Relaxed structures: Cm InGa3N4(010) [wurtzite (11-20)] on R-3 La4Ti3O12(10-14)

1 cell of InGa3N4(010) on 1 of La4Ti3O12(10-14), with [001] along [1-210]; the film is strained by +1.3% and −2.2% in the plane and +0.6% along its normal. The learned potential PET-MAD placed the film on the substrate, for up to three pairs of terminations. DFT then relaxed up to 6 Å on each side of the interface, with the rest of the substrate held and the rest of the film rigid, and the same atoms of each slab alone.

The strained slab of Cm InGa3N4(010) [wurtzite (11-20)] alone (42 Ga, 14 In and 56 N atoms), relaxed in r2SCAN+rVV10:
112
Lattice="5.5496 0 0 0 10.8004 0 0 0 35.84" pbc="T T F"
N 5.373 2.972 7.076
N 5.505 8.395 7.246
In 3.621 9.252 7.202
N 3.496 0.488 7.302
N 3.62 5.691 7.423
Ga 5.193 1.193 7.54
Ga 3.79 3.847 7.493
Ga 5.233 6.608 7.582
In 0.816 3.765 8.767
N 2.538 8.368 8.789
Ga 0.774 9.131 8.839
N 0.766 0.355 8.908
Ga 2.608 1.073 8.891
N 2.772 3.034 8.91
Ga 2.631 6.429 8.908
N 0.791 5.88 8.965
N 5.355 2.971 10.484
N 5.527 8.477 10.532
In 3.522 9.168 10.496
N 3.522 0.501 10.556
Ga 5.399 1.032 10.569
Ga 3.595 3.745 10.551
N 3.569 5.767 10.568
Ga 5.411 6.515 10.578
N 0.796 0.36 12.173
Ga 2.647 1.117 12.173
N 2.754 3.081 12.173
In 0.762 3.779 12.174
N 0.76 5.914 12.173
Ga 2.644 6.416 12.172
N 2.546 8.353 12.174
Ga 0.802 9.147 12.173
N 3.534 0.513 13.815
Ga 5.419 1.016 13.815
N 5.321 2.952 13.816
Ga 3.577 3.747 13.815
N 3.571 5.76 13.815
Ga 5.422 6.518 13.815
N 5.528 8.481 13.815
In 3.537 9.18 13.816
N 0.796 0.36 15.457
Ga 2.647 1.117 15.457
N 2.754 3.081 15.457
In 0.762 3.779 15.458
N 0.76 5.914 15.457
Ga 2.644 6.416 15.457
N 2.546 8.353 15.458
Ga 0.802 9.147 15.457
N 3.534 0.513 17.099
Ga 5.419 1.016 17.099
N 5.321 2.952 17.1
Ga 3.577 3.747 17.099
N 3.571 5.76 17.099
Ga 5.422 6.518 17.099
N 5.528 8.481 17.099
In 3.537 9.18 17.1
N 0.796 0.36 18.741
Ga 2.647 1.117 18.741
N 2.754 3.081 18.741
In 0.762 3.779 18.742
N 0.76 5.914 18.741
Ga 2.644 6.416 18.741
N 2.546 8.353 18.742
Ga 0.802 9.147 18.741
N 3.534 0.513 20.383
Ga 5.419 1.016 20.383
N 5.321 2.952 20.384
Ga 3.577 3.747 20.383
N 3.571 5.76 20.383
Ga 5.422 6.518 20.383
N 5.528 8.481 20.383
In 3.537 9.18 20.384
N 0.796 0.36 22.025
Ga 2.647 1.117 22.025
N 2.754 3.081 22.025
In 0.762 3.779 22.026
N 0.76 5.914 22.025
Ga 2.644 6.416 22.025
N 2.546 8.353 22.026
Ga 0.802 9.147 22.025
N 3.534 0.513 23.667
Ga 5.419 1.016 23.667
N 5.321 2.952 23.668
Ga 3.577 3.747 23.667
N 3.571 5.76 23.667
Ga 5.422 6.518 23.667
N 5.528 8.481 23.667
In 3.537 9.18 23.668
N 0.794 0.365 25.274
Ga 2.634 1.115 25.26
N 2.754 3.079 25.315
In 0.748 3.769 25.337
N 0.746 5.904 25.29
Ga 2.625 6.431 25.269
Ga 0.819 9.146 25.287
N 2.579 8.371 25.354
N 3.563 0.482 26.875
Ga 5.408 1.022 26.928
N 3.536 5.755 26.939
N 5.546 8.437 26.932
N 5.315 2.962 27.042
Ga 3.551 3.725 27.006
Ga 5.382 6.474 26.954
In 3.588 9.163 27.068
Ga 2.46 1.197 28.264
Ga 2.416 6.588 28.307
Ga 1.017 9.243 28.344
N 0.842 0.285 28.42
N 0.716 5.883 28.548
N 2.746 2.984 28.61
In 0.863 3.849 28.614
N 2.6 8.369 28.762

The interface (42 Ga, 14 In, 20 La, 56 N, 60 O and 15 Ti atoms), relaxed in r2SCAN+rVV10:
207
Lattice="5.5496 0 0 0 10.8004 0 0 0 56" pbc="T T F"
O 5.124 5.248 6.765
La 5.199 3.057 7.26
O 4.414 0.734 7.793
O 5.278 8.518 7.912
Ti 5.392 6.598 7.951
O 1.58 10.659 8.086
La 2.609 8.466 8.617
O 1.194 3.181 8.792
O 1.391 6.423 8.821
Ti 5.471 10.429 8.791
O 4.096 3.354 9.208
O 4.173 6.457 9.258
La 2.748 1.23 9.644
O 3.855 9.797 10.026
O 0.038 1.12 10.092
Ti 0.077 3.112 10.367
O 1.105 9.56 10.474
La 2.774 5.04 10.6
O 0.352 4.849 10.999
O 2.547 7.534 10.985
La 0.008 7.34 11.187
O 1.744 2.701 11.375
Ti 2.744 9.196 11.715
O 4.412 2.777 11.877
O 2.99 0.451 12.175
La 5.545 0.202 12.312
O 4.377 8.87 12.636
O 4.01 6.045 12.684
Ti 2.775 2.246 12.915
O 1.539 9.247 13.147
O 1.173 6.421 13.194
La 0 4.16 13.495
O 2.454 4.064 13.563
O 1.229 1.687 13.977
Ti 2.775 6.063 14.082
O 4.001 2.016 14.423
La 0 7.913 14.709
O 5.183 10.452 14.783
O 3.141 7.691 14.917
La 2.775 10.23 14.991
O 4.324 5.327 15.276
Ti 0 1.28 15.617
O 1.546 5.656 15.723
O 0.32 3.279 16.137
La 2.775 3.184 16.205
O 1.602 0.922 16.505
O 1.236 8.897 16.552
Ti 0 5.097 16.784
O 4.314 1.298 17.016
O 3.948 9.273 17.063
O 5.229 6.916 17.432
La 2.775 7.011 17.364
O 4.004 4.538 17.846
Ti 0 8.914 17.951
O 1.226 4.868 18.292
La 2.775 10.764 18.577
O 2.409 2.503 18.651
O 0.366 10.543 18.786
La 0 2.282 18.86
O 1.549 8.179 19.145
Ti 2.775 4.132 19.486
O 4.321 8.508 19.592
O 3.095 6.13 20.005
La 0 6.035 20.073
O 4.01 0.948 20.421
O 4.377 3.773 20.374
Ti 2.775 7.949 20.653
O 1.204 1.255 20.942
O 1.558 4.18 20.888
La 0.002 9.92 21.221
O 2.58 9.749 21.429
O 1.178 7.45 21.673
Ti 2.796 1.005 21.851
O 3.917 7.543 22.164
La 5.537 2.827 22.401
O 3.035 2.641 22.559
O 5.25 5.322 22.576
La 2.762 5.09 22.982
O 4.529 0.574 23.11
Ti 5.492 6.997 23.27
O 1.661 0.49 23.607
O 0.09 9.063 23.561
La 2.822 8.957 23.826
O 1.228 3.498 24.332
O 1.604 6.846 24.256
O 4.11 3.841 24.649
Ti 0.034 10.56 24.614
O 4.498 6.976 24.804
La 2.814 1.85 25.115
O 3.961 10.353 25.408
Ti 5.522 3.634 25.748
O 1.347 9.558 25.814
O 5.488 1.739 26.038
La 0.738 7.266 26.362
O 1.167 4.798 26.619
In 2.723 10.009 27.434
N 4.324 3.771 27.514
N 2.715 1.29 27.698
Ga 4.521 1.845 27.844
Ga 2.633 4.624 27.813
N 4.586 9.086 27.859
N 2.591 6.541 27.993
Ga 4.099 7.445 28.434
In 5.4 4.476 29.216
N 1.685 9.152 29.23
Ga 1.827 1.849 29.327
Ga 5.474 9.917 29.335
N 5.506 1.137 29.37
N 1.847 3.81 29.4
N 5.399 6.595 29.515
Ga 1.655 7.23 29.556
N 2.675 1.268 31.023
Ga 4.556 1.79 31.031
N 4.467 3.73 30.975
Ga 2.695 4.471 31.017
N 4.66 9.241 31.035
In 2.648 9.94 30.954
N 2.682 6.518 31.085
Ga 4.511 7.286 31.144
N 5.48 1.116 32.667
Ga 1.782 1.874 32.667
N 1.888 3.838 32.667
In 5.446 4.536 32.668
N 5.444 6.67 32.667
Ga 1.779 7.173 32.667
N 1.681 9.109 32.668
Ga 5.486 9.903 32.667
N 2.669 1.27 34.309
Ga 4.553 1.772 34.309
N 4.456 3.709 34.31
Ga 2.712 4.503 34.309
N 2.705 6.516 34.309
Ga 4.556 7.274 34.309
N 4.663 9.238 34.309
In 2.672 9.936 34.31
N 5.48 1.116 35.951
Ga 1.782 1.874 35.951
N 1.888 3.838 35.952
In 5.446 4.536 35.952
N 5.444 6.67 35.951
Ga 1.779 7.173 35.951
N 1.681 9.109 35.952
Ga 5.486 9.903 35.952
N 2.669 1.27 37.593
Ga 4.553 1.772 37.593
N 4.456 3.709 37.594
Ga 2.712 4.503 37.594
N 2.705 6.516 37.593
Ga 4.556 7.274 37.593
N 4.663 9.238 37.594
In 2.672 9.936 37.594
N 5.48 1.116 39.235
Ga 1.782 1.874 39.235
N 1.888 3.838 39.236
In 5.446 4.536 39.236
N 5.444 6.67 39.235
Ga 1.779 7.173 39.235
N 1.681 9.109 39.236
Ga 5.486 9.903 39.236
N 2.669 1.27 40.877
Ga 4.553 1.772 40.877
N 4.456 3.709 40.878
Ga 2.712 4.503 40.878
N 2.705 6.516 40.877
Ga 4.556 7.274 40.877
N 4.663 9.238 40.878
In 2.672 9.936 40.878
N 5.48 1.116 42.519
Ga 1.782 1.874 42.519
N 1.888 3.838 42.52
In 5.446 4.536 42.52
N 5.444 6.67 42.519
Ga 1.779 7.173 42.519
N 1.681 9.109 42.52
Ga 5.486 9.903 42.52
N 2.669 1.27 44.161
Ga 4.553 1.772 44.161
N 4.456 3.709 44.162
Ga 2.712 4.503 44.162
N 2.705 6.516 44.161
Ga 4.556 7.274 44.161
N 4.663 9.238 44.162
In 2.672 9.936 44.162
N 5.479 1.121 45.768
Ga 1.768 1.872 45.755
N 1.889 3.836 45.809
In 5.432 4.525 45.832
N 5.43 6.661 45.785
Ga 1.76 7.188 45.763
N 1.713 9.127 45.849
Ga 5.503 9.903 45.782
N 2.697 1.238 47.37
Ga 4.542 1.778 47.423
N 2.671 6.511 47.433
Ga 4.516 7.231 47.448
N 4.681 9.193 47.426
N 4.449 3.718 47.536
Ga 2.686 4.481 47.5
In 2.723 9.92 47.563
Ga 1.594 1.954 48.758
Ga 1.55 7.345 48.801
Ga 0.151 9.999 48.838
N 5.527 1.041 48.914
N 5.4 6.639 49.042
N 1.88 3.741 49.105
In 5.547 4.606 49.108
N 1.735 9.126 49.256
